Relaxed structures from a DFT study of gaseous Ge(OMe)2; name: dimethoxogermanium

They can include metastable forms and fragments. An ion may have rearranged or come apart. Learned potentials proposed many of the starting structures.

The neutral form of Ge(OMe)2 (2 C, 1 Ge, 6 H and 2 O atoms, singlet), relaxed in ωB97X-D3(BJ):
11
pbc="F F F"
Ge -1.062 -0.06 1.202
C 0.346 2.165 0.276
O 0.105 0.778 0.128
H -0.251 2.611 1.083
H 1.403 2.333 0.501
H 0.102 2.682 -0.656
C -0.091 -2.111 -0.554
O -0.913 -1.686 0.523
H -0.718 -2.593 -1.31
H 0.446 -1.276 -1.01
H 0.632 -2.844 -0.184

The cation of Ge(OMe)2 (2 C, 1 Ge, 6 H and 2 O atoms, charge +1, doublet), relaxed in ωB97X-D3(BJ):
11
pbc="F F F"
Ge -1.293 -0.358 1.377
C 0.4 1.989 0.127
O -0.003 0.583 0.173
H -0.181 2.502 0.891
H 1.464 2.053 0.349
H 0.168 2.385 -0.86
C -0.143 -2.201 -0.483
O -0.941 -1.87 0.579
H -0.648 -2.281 -1.441
H 0.456 0.009 -0.47
H 0.72 -2.811 -0.241

The anion of Ge(OMe)2 (2 C, 1 Ge, 6 H and 2 O atoms, charge -1, doublet), relaxed in ωB97X-D3(BJ):
11
pbc="F F F"
Ge -1.404 -0.912 1.058
C -0.052 -1.078 -1.414
O -0.082 -1.578 -0.113
H 0.073 0.016 -1.445
H 0.789 -1.529 -1.966
H -0.978 -1.307 -1.972
C 0.366 1.282 1.178
O -0.944 0.91 0.881
H 1.106 0.777 0.537
H 0.484 2.369 1.035
H 0.641 1.05 2.222
